Relaxed structures from a DFT study of Al divacancy in Al (Fm-3m)

They can include metastable forms and reference structures, such as a clean host or a free molecule. Learned potentials proposed many of the starting structures, and made any amorphous part.

A periodic cell (Al106), relaxed in r2SCAN:
106
Lattice="0 11.9846 0 0 0 11.9846 11.9846 0 0" pbc="T T T"
Al 0.002 0 -0.001
Al 9.968 1.998 0.018
Al 4.002 3.987 -0.001
Al 8.011 3.994 0.019
Al 11.95 3.986 0.027
Al 9.987 5.969 0.021
Al 1.998 9.987 -0.001
Al 9.965 10.012 -0.001
Al 1.992 0.008 1.995
Al 6.029 0.01 1.966
Al 9.967 0.002 1.975
Al 3.996 1.999 1.995
Al 8.01 1.998 1.976
Al 11.967 2.016 1.997
Al 1.999 3.992 1.995
Al 5.992 3.996 1.994
Al 3.996 5.993 1.995
Al 8.014 5.969 1.994
Al 11.962 5.971 1.995
Al 1.989 7.983 1.996
Al 6.001 7.981 1.995
Al 9.989 7.989 1.996
Al 0.001 9.987 1.997
Al 3.995 9.986 1.995
Al 7.992 10.011 1.972
Al 4.006 0.001 3.983
Al 7.992 0 3.994
Al 2 1.996 3.992
Al 5.993 1.998 3.993
Al 9.989 2.016 3.975
Al 3.994 3.997 3.993
Al 8.02 3.986 3.957
Al 11.962 3.995 3.969
Al 2 5.994 3.992
Al 5.995 5.992 3.991
Al 9.988 5.971 3.969
Al 0.003 7.99 3.995
Al 3.994 7.986 3.993
Al 7.991 7.999 3.985
Al 1.997 9.988 3.992
Al 5.995 9.988 3.991
Al 9.99 9.987 3.993
Al 11.979 11.983 3.987
Al 9.987 0.008 5.984
Al -0.001 1.996 5.992
Al 3.998 1.998 5.989
Al 7.991 1.996 5.99
Al 1.99 3.994 5.982
Al 6.003 3.994 5.98
Al 9.988 3.992 5.991
Al 0 5.994 5.991
Al 3.997 5.992 5.989
Al 7.991 5.994 5.99
Al 2.003 7.993 5.995
Al 5.993 7.994 5.992
Al 9.988 7.983 5.981
Al 0 9.988 5.989
Al 3.997 9.988 5.989
Al 7.992 9.987 5.99
Al 2 11.983 5.992
Al 5.994 11.983 5.992
Al 4.004 0.001 7.996
Al 7.991 0.003 7.987
Al 11.976 0.001 7.998
Al 1.996 1.998 7.99
Al 5.995 1.999 7.986
Al 9.988 1.999 7.988
Al 0.001 3.997 7.986
Al 3.994 3.997 7.986
Al 7.991 3.987 7.994
Al 1.997 5.992 7.989
Al 5.995 5.992 7.989
Al 9.987 5.993 7.988
Al 0.001 7.986 7.986
Al 3.991 7.987 7.983
Al 7.99 7.997 7.997
Al 1.997 9.988 7.989
Al 5.994 9.986 7.986
Al 9.988 9.986 7.987
Al 6.018 0 10.01
Al 9.959 0.01 10.021
Al 0.001 1.998 9.985
Al 3.994 2 9.986
Al 7.989 1.979 10.003
Al 1.988 3.994 9.995
Al 5.999 3.997 9.991
Al 9.987 3.996 9.984
Al -0.001 5.992 9.987
Al 3.997 5.992 9.987
Al 7.989 5.993 9.985
Al 2 7.994 9.985
Al 5.991 7.99 9.983
Al 9.988 7.981 9.993
Al -0.001 9.988 9.987
Al 3.995 9.986 9.986
Al 7.991 10.009 10.008
Al 2 11.983 9.986
Al 3.995 0.003 11.983
Al 1.998 1.996 11.983
Al 6.011 1.979 11.981
Al 1.998 5.994 11.983
Al 5.993 5.993 11.981
Al 4.005 7.997 11.983
Al 7.99 7.991 11.982
Al 11.977 7.999 11.983
Al 6.017 10.009 11.983

A periodic cell (Al106), relaxed in r2SCAN:
106
Lattice="0 11.9846 0 0 0 11.9846 11.9846 0 0" pbc="T T T"
Al 0 0 -0.001
Al 0 8.009 -0.001
Al 9.96 10.013 -0.001
Al 2.024 0 1.97
Al 5.992 0 1.953
Al 9.96 0 1.97
Al 0 1.996 1.995
Al 3.993 1.977 1.976
Al 7.992 1.977 1.977
Al 1.997 3.992 1.995
Al 5.992 3.996 1.998
Al 9.988 3.992 1.995
Al 0 5.992 1.995
Al 3.996 5.992 1.994
Al 7.989 5.992 1.994
Al 1.997 7.992 1.995
Al 5.992 7.988 1.998
Al 9.988 7.992 1.995
Al 0 9.988 1.995
Al 3.993 10.007 1.976
Al 7.992 10.007 1.976
Al 0 0 3.974
Al 4.005 -0.001 3.984
Al 7.98 -0.001 3.984
Al 1.997 1.995 3.991
Al 5.992 1.998 3.995
Al 9.988 1.996 3.991
Al 0 3.996 3.995
Al 3.991 3.988 3.988
Al 7.994 3.988 3.988
Al 1.997 5.992 3.99
Al 5.992 5.992 3.991
Al 9.988 5.992 3.991
Al 0 7.988 3.995
Al 3.991 7.995 3.988
Al 7.994 7.995 3.987
Al 1.997 9.988 3.991
Al 5.992 9.985 3.994
Al 9.988 9.988 3.991
Al 1.998 -0.001 5.991
Al 5.992 -0.001 5.991
Al 9.987 0 5.991
Al 0 1.996 5.991
Al 3.996 1.995 5.991
Al 7.989 1.995 5.991
Al 1.997 3.991 5.991
Al 5.992 3.992 5.991
Al 9.988 3.991 5.991
Al 0 5.992 5.991
Al 3.996 5.992 5.991
Al 7.989 5.992 5.991
Al 1.997 7.992 5.991
Al 5.992 7.992 5.991
Al 9.988 7.992 5.991
Al 0 9.988 5.991
Al 3.996 9.989 5.991
Al 7.989 9.989 5.991
Al 0 0 8.008
Al 4.005 -0.001 7.998
Al 7.98 -0.001 7.998
Al 1.997 1.995 7.991
Al 5.992 1.998 7.987
Al 9.988 1.996 7.991
Al 0 3.996 7.987
Al 3.991 3.988 7.995
Al 7.994 3.989 7.994
Al 1.997 5.992 7.992
Al 5.992 5.992 7.991
Al 9.988 5.992 7.992
Al 0 7.988 7.987
Al 3.991 7.995 7.995
Al 7.994 7.995 7.995
Al 1.997 9.988 7.991
Al 5.992 9.985 7.987
Al 9.988 9.988 7.991
Al 2.024 -0.001 10.012
Al 5.992 -0.001 10.029
Al 9.96 0 10.012
Al 0 1.996 9.987
Al 3.993 1.977 10.006
Al 7.992 1.977 10.006
Al 1.997 3.992 9.987
Al 5.992 3.996 9.984
Al 9.988 3.992 9.987
Al 0 5.992 9.987
Al 3.996 5.992 9.988
Al 7.989 5.992 9.988
Al 1.997 7.992 9.988
Al 5.992 7.988 9.984
Al 9.988 7.992 9.988
Al 0 9.988 9.987
Al 3.993 10.006 10.006
Al 7.992 10.006 10.005
Al 2.025 1.97 11.983
Al 5.993 1.955 11.983
Al 9.96 1.971 11.983
Al 0 3.974 11.983
Al 4.004 3.984 11.983
Al 7.981 3.985 11.983
Al 1.997 5.992 11.983
Al 5.992 5.992 11.983
Al 9.988 5.992 11.983
Al 4.005 7.999 11.983
Al 7.981 7.999 11.983
Al 2.025 10.013 11.983
Al 5.992 10.029 11.983

A periodic cell (Al106), relaxed in r2SCAN:
106
Lattice="0 11.9846 0 0 0 11.9846 11.9846 0 0" pbc="T T T"
Al 7.989 0 -0.001
Al 11.975 0.009 -0.001
Al 5.991 1.997 -0.001
Al 9.965 2.02 -0.001
Al 0.008 3.985 -0.001
Al 3.993 3.995 -0.001
Al 1.997 5.991 -0.001
Al 6.014 5.971 -0.001
Al 9.965 5.971 -0.001
Al -0.001 7.99 -0.001
Al 4.003 7.981 -0.001
Al 7.98 7.998 -0.001
Al 2.018 10.008 -0.001
Al 5.969 10.008 -0.001
Al 9.985 9.988 -0.001
Al 2.018 0.002 1.972
Al 5.965 0 1.967
Al 9.985 0.001 1.995
Al 3.994 1.971 1.967
Al 7.989 2.024 1.967
Al 11.983 1.997 1.996
Al 1.997 3.994 1.995
Al 6.017 3.995 1.967
Al 9.964 3.993 1.972
Al 0.001 5.993 1.996
Al 3.994 5.991 1.995
Al 7.987 5.97 1.973
Al 1.996 7.988 1.996
Al 5.991 7.99 1.996
Al 9.987 7.992 1.997
Al 3.995 10.009 1.972
Al 7.988 9.988 1.995
Al 11.982 9.987 1.996
Al 0.007 -0.001 3.987
Al 7.978 0.011 3.973
Al 1.997 1.998 3.992
Al 5.991 1.997 3.992
Al 9.986 1.997 3.992
Al 4.004 3.984 3.973
Al 7.99 3.996 3.997
Al 11.975 3.996 3.987
Al 1.997 5.992 3.99
Al 5.99 5.992 3.992
Al 9.987 5.993 3.994
Al -0.001 7.99 3.998
Al 3.993 7.998 3.987
Al 7.99 7.981 3.987
Al 1.996 9.986 3.994
Al 5.992 9.988 3.992
Al 9.986 9.988 3.991
Al 3.992 11.983 3.997
Al 1.996 0 5.991
Al 5.99 0.003 5.991
Al 9.983 0.002 5.992
Al -0.001 1.997 5.991
Al 3.997 1.996 5.991
Al 7.986 1.998 5.992
Al 1.999 3.993 5.991
Al 5.992 3.992 5.991
Al 9.986 3.995 5.991
Al 0 5.993 5.991
Al 3.996 5.99 5.991
Al 7.989 5.992 5.991
Al 1.995 7.989 5.991
Al 5.991 7.99 5.991
Al 9.987 7.991 5.991
Al 3.994 9.987 5.991
Al 7.987 9.99 5.991
Al 11.982 9.986 5.991
Al 7.978 0.011 8.01
Al 1.997 1.998 7.991
Al 5.991 1.997 7.991
Al 9.986 1.997 7.991
Al 4.005 3.984 8.01
Al 7.99 3.996 7.986
Al 11.975 3.996 7.995
Al 1.997 5.992 7.992
Al 5.99 5.992 7.991
Al 9.987 5.993 7.989
Al -0.001 7.99 7.985
Al 3.993 7.998 7.995
Al 7.99 7.981 7.996
Al 1.996 9.986 7.988
Al 5.992 9.987 7.991
Al 9.986 9.988 7.992
Al 0.007 11.983 7.995
Al 3.992 11.983 7.985
Al 2.018 0.001 10.01
Al 5.965 0 10.016
Al 9.986 0.001 9.988
Al -0.001 1.997 9.987
Al 3.994 1.971 10.016
Al 7.989 2.023 10.016
Al 1.997 3.994 9.988
Al 6.017 3.995 10.016
Al 9.964 3.993 10.011
Al 0.001 5.993 9.986
Al 3.994 5.992 9.988
Al 7.987 5.97 10.011
Al 1.996 7.988 9.986
Al 5.991 7.99 9.987
Al 9.987 7.992 9.986
Al 3.995 10.009 10.011
Al 7.988 9.988 9.988
Al 11.982 9.986 9.986
Al 2.018 1.974 11.983

A periodic cell (Al106), relaxed in r2SCAN:
106
Lattice="0 11.9846 0 0 0 11.9846 11.9846 0 0" pbc="T T T"
Al 11.956 0.026 -0.001
Al 1.998 1.998 -0.001
Al 11.964 3.974 -0.001
Al 9.962 10.017 -0.001
Al 1.997 0.002 1.994
Al 6.021 0.002 1.968
Al 9.973 0.015 1.961
Al 3.996 1.996 1.994
Al 8.005 1.984 1.961
Al 11.957 1.997 1.969
Al 2.001 3.994 1.996
Al 5.99 3.999 1.998
Al 9.986 3.967 1.968
Al -0.001 5.996 1.996
Al 3.996 5.992 1.991
Al 7.992 5.992 1.994
Al 1.997 7.991 1.991
Al 5.994 7.988 1.996
Al 9.986 7.991 1.994
Al 0.003 9.985 1.998
Al 3.993 9.989 1.996
Al 7.992 10.016 1.968
Al 4.003 0.001 3.982
Al 7.99 0.001 3.992
Al 11.977 0.003 3.987
Al 1.99 1.997 3.982
Al 6.001 1.996 3.987
Al 9.988 1.998 3.992
Al 0 3.995 3.993
Al 3.994 3.994 3.992
Al 7.992 3.987 3.987
Al 2.002 5.997 3.993
Al 5.994 5.995 3.992
Al 9.987 5.986 3.982
Al 3.991 7.986 3.993
Al 7.991 7.998 3.982
Al 11.983 7.989 3.993
Al 1.999 9.989 3.992
Al 5.993 9.988 3.993
Al 9.985 9.996 3.987
Al 1.999 0.002 5.991
Al 5.995 0.001 5.991
Al 9.986 0.003 5.991
Al 3.994 1.997 5.991
Al 7.992 1.996 5.991
Al 11.983 1.998 5.991
Al 1.995 3.993 5.991
Al 5.997 3.991 5.991
Al 9.987 3.993 5.991
Al 3.994 5.994 5.991
Al 7.992 5.994 5.991
Al 11.982 5.991 5.991
Al 1.999 7.989 5.991
Al 5.995 7.993 5.991
Al 9.986 7.989 5.991
Al 3.998 9.991 5.991
Al 7.991 9.99 5.991
Al 11.98 9.992 5.991
Al 4.003 0.002 8
Al 7.99 0.001 7.99
Al 11.977 0.003 7.995
Al 1.99 1.997 8
Al 6.001 1.996 7.994
Al 9.987 1.998 7.99
Al 0 3.995 7.989
Al 3.993 3.994 7.989
Al 7.992 3.987 7.994
Al 2.002 5.997 7.989
Al 5.994 5.995 7.99
Al 9.987 5.986 8
Al 3.991 7.986 7.989
Al 7.991 7.998 8
Al 11.983 7.989 7.99
Al 1.999 9.989 7.99
Al 5.993 9.988 7.989
Al 9.985 9.996 7.995
Al 1.997 0.002 9.988
Al 6.021 0.002 10.013
Al 9.973 0.015 10.021
Al 3.996 1.996 9.988
Al 8.005 1.984 10.02
Al 11.957 1.997 10.013
Al 2 3.994 9.986
Al 5.989 3.999 9.984
Al 9.987 3.967 10.013
Al 3.996 5.992 9.991
Al 7.992 5.992 9.988
Al 11.983 5.996 9.986
Al 1.997 7.992 9.991
Al 5.994 7.988 9.986
Al 9.986 7.991 9.988
Al 0.003 9.985 9.984
Al 3.993 9.989 9.986
Al 7.991 10.016 10.013
Al 3.995 0.001 11.983
Al 6.021 1.973 11.983
Al 4.004 3.986 11.983
Al 8.015 3.967 11.983
Al 1.99 5.986 11.983
Al 6.002 5.985 11.983
Al 9.988 5.993 11.983
Al 4.002 7.998 11.983
Al 7.99 7.99 11.983
Al 11.975 7.999 11.983
Al 1.989 9.998 11.983
Al 6.014 10.009 11.983
